Relaxed structures: P63/mmc Ta2GaC(0001) on R-3c LaCuO3(11-20)

10 cells of Ta2GaC(0001) on 2 of LaCuO3(11-20), with [1-100] along [1-10-1]; the film is strained by +1.1% and −1.1% in the plane and +0.1% along its normal. The learned potential PET-MAD placed the film on the substrate, for up to three pairs of terminations. DFT then relaxed up to 6 Å on each side of the interface, with the rest of the substrate held and the rest of the film rigid, and the same atoms of each slab alone.

The interface (20 C, 20 Cu, 20 Ga, 20 La, 60 O and 40 Ta atoms), relaxed in r2SCAN+rVV10:
180
Lattice="5.4009 0 0 -0.2766 15.3709 0 0 0 40.32" pbc="T T F"
O 1.7 0.026 6.988
O 1.623 3.811 7.036
O 1.562 7.712 6.988
O 1.485 11.496 7.036
O 5.169 5.751 7.891
O 5.031 13.437 7.891
La 2.57 1.925 8.043
Cu 0.004 3.846 7.975
La 2.476 5.768 8.046
Cu -0.039 7.657 7.976
La 2.432 9.611 8.043
Cu -0.135 11.531 7.975
La 2.338 13.453 8.046
Cu -0.177 15.343 7.976
O 5.299 1.908 8.164
O 5.161 9.594 8.164
O 3.899 3.935 9.117
O 3.761 11.62 9.117
O 3.946 7.574 9.25
O 3.808 15.259 9.25
O 1.218 7.494 9.545
O 1.08 15.179 9.545
O 1.176 3.97 9.652
O 1.038 11.656 9.652
O 2.646 1.904 10.518
O 2.508 9.59 10.518
La 5.359 1.894 10.702
La 5.25 5.748 10.699
La 5.221 9.579 10.702
La 5.111 13.433 10.699
Cu 2.656 3.82 10.757
Cu 2.566 7.678 10.778
Cu 2.518 11.506 10.757
Cu 2.428 15.364 10.778
O 2.688 5.754 10.966
O 2.55 13.439 10.966
O 4.121 3.625 11.944
O 3.983 11.311 11.944
O 1.252 0.178 12.069
O 1.113 7.863 12.069
O 3.92 0.181 12.229
O 1.411 3.662 12.229
O 3.782 7.866 12.229
O 1.273 11.347 12.229
O -0.104 5.764 13.21
O -0.242 13.45 13.21
Cu 0 0 13.468
La 2.666 1.921 13.468
Cu -0.069 3.843 13.468
La 2.597 5.764 13.468
Cu -0.138 7.686 13.468
La 2.528 9.607 13.468
Cu -0.207 11.528 13.468
La 2.458 13.45 13.468
O -0.035 1.921 13.725
O -0.173 9.607 13.725
O 3.93 3.875 14.807
O 1.247 7.52 14.801
O 3.775 11.673 14.811
O 1.172 15.248 14.837
O 4.024 7.53 14.929
O 1.037 11.65 14.938
O 1.147 3.985 15.012
O 3.96 15.329 15.037
La 5.268 2.009 16.001
La -0.101 5.781 16.026
La -0.235 13.445 16.031
O 2.531 9.551 16.09
La 5.213 9.618 16.092
Cu 2.583 7.657 16.22
Cu 2.455 11.501 16.241
Cu 2.627 0.029 16.332
O 2.334 1.938 16.33
Cu 2.568 3.864 16.315
O 2.651 5.756 16.292
O 2.401 13.483 16.335
O 1.185 7.667 17.801
O 3.953 7.833 17.829
O 1.101 11.168 17.77
O 3.827 11.353 17.769
O 4.008 3.858 17.875
O 3.645 0.171 18.095
O 1.202 4.096 18.295
O 0.194 13.913 18.48
La 2.652 5.825 18.647
La 2.542 9.551 18.644
La 2.499 13.346 18.62
La 2.651 2.137 18.759
Cu -0.14 11.885 19.041
Cu -0.082 7.297 19.145
Cu 5.157 3.702 19.62
Cu 4.72 15.227 19.726
O 0.583 1.647 19.792
O 4.861 6.493 20.837
O 2.264 4.951 20.921
O 2.22 7.949 20.892
O 4.821 9.457 20.918
O 2.159 10.97 20.9
O 4.748 12.428 20.869
O 2.061 13.985 20.936
Ta 0.454 1.774 21.689
Ta 3.24 0.231 22.008
Ta 3.195 3.345 22.019
Ta 0.453 4.859 21.999
Ta 0.262 14.066 22.01
Ta 3.132 6.431 22.122
Ta 0.396 7.946 22.084
Ta 3.088 9.464 22.131
Ta 0.332 10.997 22.07
Ta 3.016 12.502 22.121
C 1.413 0.283 23.145
C 1.366 3.299 23.147
C 4.137 1.793 23.174
C 4.052 4.84 23.242
C 3.862 14.117 23.244
C 1.311 6.38 23.27
C 4.025 7.947 23.329
C 1.276 9.479 23.304
C 3.965 11.002 23.327
C 1.188 12.571 23.271
Ta 5.044 0.291 24.401
Ta 2.274 1.796 24.396
Ta 4.992 3.306 24.412
Ta 2.246 4.856 24.449
Ta 4.939 6.383 24.469
Ta 2.208 7.938 24.492
Ta 4.892 9.481 24.496
Ta 2.145 11.025 24.49
Ta 4.815 12.576 24.474
Ta 2.073 14.108 24.452
Ga 3.248 0.274 26.64
Ga 0.52 1.811 26.64
Ga 3.192 3.348 26.64
Ga 0.464 4.885 26.64
Ga 3.137 6.422 26.64
Ga 0.409 7.959 26.64
Ga 3.082 9.496 26.64
Ga 0.354 11.034 26.64
Ga 3.027 12.571 26.64
Ga 0.298 14.108 26.64
Ta 5.035 0.251 28.792
Ta 2.307 1.788 28.792
Ta 4.98 3.325 28.792
Ta 2.251 4.862 28.792
Ta 4.924 6.399 28.792
Ta 2.196 7.936 28.792
Ta 4.869 9.474 28.792
Ta 2.141 11.011 28.792
Ta 4.814 12.548 28.792
Ta 2.086 14.085 28.792
C 1.429 0.249 30.049
C 4.102 1.786 30.049
C 1.374 3.323 30.049
C 4.047 4.861 30.049
C 1.319 6.398 30.049
C 3.992 7.935 30.049
C 1.264 9.472 30.049
C 3.936 11.009 30.049
C 1.208 12.546 30.049
C 3.881 14.083 30.049
Ta 3.226 0.242 31.285
Ta 0.498 1.78 31.285
Ta 3.17 3.317 31.285
Ta 0.442 4.854 31.285
Ta 3.115 6.391 31.285
Ta 0.387 7.928 31.285
Ta 3.06 9.465 31.285
Ta 0.332 11.002 31.285
Ta 3.005 12.539 31.285
Ta 0.277 14.076 31.285
Ga 5.018 0.244 33.411
Ga 2.29 1.781 33.411
Ga 4.963 3.319 33.411
Ga 2.235 4.856 33.411
Ga 4.908 6.393 33.411
Ga 2.18 7.93 33.411
Ga 4.853 9.467 33.411
Ga 2.124 11.004 33.411
Ga 4.797 12.541 33.411
Ga 2.069 14.078 33.411

The strained slab of P63/mmc Ta2GaC(0001) alone (20 C, 20 Ga and 40 Ta atoms), relaxed in r2SCAN+rVV10:
80
Lattice="5.4009 0 0 -0.2766 15.3709 0 0 0 25.6" pbc="T T F"
Ta 3.202 0.252 7.148
Ta 0.474 1.789 7.148
Ta 3.147 3.326 7.148
Ta 0.419 4.863 7.148
Ta 3.092 6.4 7.148
Ta 0.363 7.937 7.148
Ta 3.036 9.474 7.148
Ta 0.308 11.011 7.148
Ta 2.981 12.548 7.148
Ta 0.253 14.085 7.148
C 1.402 0.258 8.323
C 4.075 1.795 8.323
C 1.347 3.332 8.323
C 4.02 4.869 8.323
C 1.292 6.406 8.323
C 3.964 7.944 8.323
C 1.236 9.481 8.323
C 3.909 11.018 8.323
C 1.181 12.555 8.323
C 3.854 14.092 8.323
Ta 5.003 0.264 9.572
Ta 2.275 1.801 9.572
Ta 4.947 3.339 9.572
Ta 2.219 4.876 9.572
Ta 4.892 6.413 9.572
Ta 2.164 7.95 9.572
Ta 4.837 9.487 9.572
Ta 2.109 11.024 9.572
Ta 4.781 12.561 9.572
Ta 2.053 14.098 9.572
Ga 3.216 0.279 11.736
Ga 0.488 1.816 11.736
Ga 3.16 3.353 11.736
Ga 0.432 4.89 11.736
Ga 3.105 6.428 11.736
Ga 0.377 7.965 11.736
Ga 3.05 9.502 11.736
Ga 0.322 11.039 11.736
Ga 2.994 12.576 11.736
Ga 0.266 14.113 11.736
Ta 5.003 0.256 13.888
Ta 2.275 1.793 13.888
Ta 4.947 3.33 13.888
Ta 2.219 4.868 13.888
Ta 4.892 6.405 13.888
Ta 2.164 7.942 13.888
Ta 4.837 9.479 13.888
Ta 2.109 11.016 13.888
Ta 4.782 12.553 13.888
Ta 2.053 14.09 13.888
C 1.397 0.255 15.145
C 4.07 1.792 15.145
C 1.342 3.329 15.145
C 4.015 4.866 15.145
C 1.287 6.403 15.145
C 3.96 7.94 15.145
C 1.232 9.477 15.145
C 3.904 11.014 15.145
C 1.176 12.551 15.145
C 3.849 14.088 15.145
Ta 3.194 0.248 16.381
Ta 0.466 1.785 16.381
Ta 3.138 3.322 16.381
Ta 0.41 4.859 16.381
Ta 3.083 6.396 16.381
Ta 0.355 7.933 16.381
Ta 3.028 9.47 16.381
Ta 0.3 11.007 16.381
Ta 2.973 12.544 16.381
Ta 0.244 14.082 16.381
Ga 4.986 0.25 18.507
Ga 2.258 1.787 18.507
Ga 4.931 3.324 18.507
Ga 2.203 4.861 18.507
Ga 4.876 6.398 18.507
Ga 2.148 7.935 18.507
Ga 4.82 9.472 18.507
Ga 2.092 11.009 18.507
Ga 4.765 12.546 18.507
Ga 2.037 14.083 18.507

The interface (20 C, 20 Cu, 20 Ga, 20 La, 60 O and 40 Ta atoms), relaxed in r2SCAN+rVV10:
180
Lattice="5.4009 0 0 -0.2766 15.3709 0 0 0 40.32" pbc="T T F"
O 3.666 0.038 6.959
O 1.666 3.8 6.952
O 3.527 7.723 6.959
O 1.528 11.485 6.952
O -0.084 5.765 7.778
O -0.222 13.451 7.778
Cu 0.064 3.857 7.91
La 2.592 5.762 7.934
Cu 5.133 7.669 7.913
Cu -0.075 11.542 7.91
La 2.454 13.447 7.934
Cu 4.995 15.354 7.913
La 2.666 1.918 7.974
La 2.527 9.603 7.974
O -0.03 1.921 8.104
O -0.168 9.607 8.104
O 3.905 3.95 9.002
O 1.288 7.583 9.012
O 3.766 11.635 9.002
O 1.15 15.268 9.012
O 1.167 3.967 9.595
O 4.027 7.559 9.593
O 1.029 11.652 9.595
O 3.889 15.244 9.593
O 2.671 1.924 10.45
O 2.533 9.609 10.45
La 5.365 1.919 10.637
La 5.227 9.604 10.637
Cu 2.683 0.005 10.687
Cu 2.649 3.836 10.687
La 5.296 5.761 10.659
Cu 2.545 7.691 10.687
Cu 2.51 11.522 10.687
La 5.158 13.446 10.659
O 2.599 5.764 10.889
O 2.461 13.449 10.889
O 1.21 0.17 11.875
O 4.125 3.675 11.873
O 1.072 7.855 11.875
O 3.986 11.36 11.873
O 3.92 0.181 12.171
O 1.411 3.662 12.171
O 3.782 7.866 12.171
O 1.273 11.347 12.171
O -0.104 5.764 13.152
O -0.242 13.45 13.152
Cu 0 0 13.41
La 2.666 1.921 13.41
Cu -0.069 3.843 13.41
La 2.597 5.764 13.41
Cu -0.138 7.686 13.41
La 2.528 9.607 13.41
Cu -0.207 11.528 13.41
La 2.458 13.45 13.41
O -0.035 1.921 13.667
O -0.173 9.607 13.667
O 3.887 4.028 14.604
O 3.746 11.776 14.61
O 1.31 7.602 14.706
O 1.086 15.297 14.785
O 4.036 7.485 14.906
O 3.817 15.194 14.957
O 1.14 3.799 15.128
O 1.008 11.504 15.085
La 0.002 1.786 16.029
La 5.282 5.697 15.979
La -0.096 9.467 16.009
La 5.09 13.371 15.962
O 2.71 9.655 16.121
O 2.771 1.923 16.216
Cu 2.624 7.647 16.17
Cu 2.497 11.538 16.246
Cu 2.653 3.815 16.257
O 2.453 5.684 16.324
Cu 2.409 15.333 16.311
O 2.176 13.398 16.394
O 1.239 7.853 17.492
O 4.071 3.85 17.587
O 3.897 11.67 17.605
O 4.048 7.624 17.665
O 1.419 0.23 17.891
O 3.892 15.266 17.945
La 2.743 9.564 18.617
La 2.835 1.971 18.7
O 1.399 3.841 18.745
La 2.751 5.779 18.678
O 1.246 11.342 18.661
La 2.54 13.37 18.702
Cu 0.091 7.624 18.993
Cu -0.127 14.927 19.226
O 4.681 6.171 20.119
O 1.865 7.687 20.122
O 4.64 9.19 20.112
Cu 0.421 4.42 20.211
Cu 0.292 10.994 20.202
O 3.04 0.089 21.039
O 0.13 14.017 20.977
O 0.357 1.562 21.077
O 3.064 3.056 21.074
O 2.875 12.46 21.058
Ta 4.72 6.171 22.033
Ta 1.969 7.737 22.011
Ta 4.649 9.294 22.019
Ta 4.835 0.079 22.244
Ta 1.953 10.886 22.241
Ta 4.619 12.387 22.213
Ta 2.105 1.578 22.272
Ta 4.803 3.097 22.256
Ta 2.079 4.605 22.272
Ta 1.883 13.934 22.261
C 1.116 6.225 23.339
C 3.778 7.738 23.298
C 1.048 9.26 23.322
C 3.884 4.689 23.411
C 3.765 10.799 23.377
C 1.027 12.343 23.431
C 3.682 13.885 23.449
C 1.212 0.057 23.481
C 3.91 1.595 23.476
C 1.208 3.14 23.471
Ta 0.257 4.687 24.629
Ta 2.943 6.225 24.594
Ta 0.204 7.741 24.568
Ta 2.872 9.259 24.578
Ta 0.126 10.793 24.605
Ta 2.813 12.346 24.647
Ta 0.072 13.869 24.643
Ta 3.018 0.046 24.659
Ta 0.307 1.593 24.661
Ta 2.999 3.126 24.67
Ga 4.827 0.037 26.801
Ga 2.099 1.574 26.801
Ga 4.772 3.111 26.801
Ga 2.044 4.648 26.801
Ga 4.717 6.185 26.801
Ga 1.988 7.723 26.801
Ga 4.661 9.26 26.801
Ga 1.933 10.797 26.801
Ga 4.606 12.334 26.801
Ga 1.878 13.871 26.801
Ta 3.04 0.06 28.953
Ta 0.312 1.597 28.953
Ta 2.985 3.134 28.953
Ta 0.257 4.671 28.953
Ta 2.929 6.208 28.953
Ta 0.201 7.745 28.953
Ta 2.874 9.283 28.953
Ta 0.146 10.82 28.953
Ta 2.819 12.357 28.953
Ta 0.091 13.894 28.953
C 1.245 0.062 30.21
C 3.917 1.599 30.21
C 1.189 3.136 30.21
C 3.862 4.673 30.21
C 1.134 6.21 30.21
C 3.807 7.747 30.21
C 1.079 9.284 30.21
C 3.751 10.822 30.21
C 1.023 12.359 30.21
C 3.696 13.896 30.21
Ta 4.849 0.069 31.446
Ta 2.121 1.606 31.446
Ta 4.794 3.143 31.446
Ta 2.066 4.68 31.446
Ta 4.739 6.217 31.446
Ta 2.01 7.754 31.446
Ta 4.683 9.291 31.446
Ta 1.955 10.828 31.446
Ta 4.628 12.365 31.446
Ta 1.9 13.902 31.446
Ga 3.056 0.067 33.572
Ga 0.328 1.604 33.572
Ga 3.001 3.141 33.572
Ga 0.273 4.678 33.572
Ga 2.946 6.215 33.572
Ga 0.218 7.752 33.572
Ga 2.891 9.289 33.572
Ga 0.163 10.826 33.572
Ga 2.835 12.363 33.572
Ga 0.107 13.9 33.572
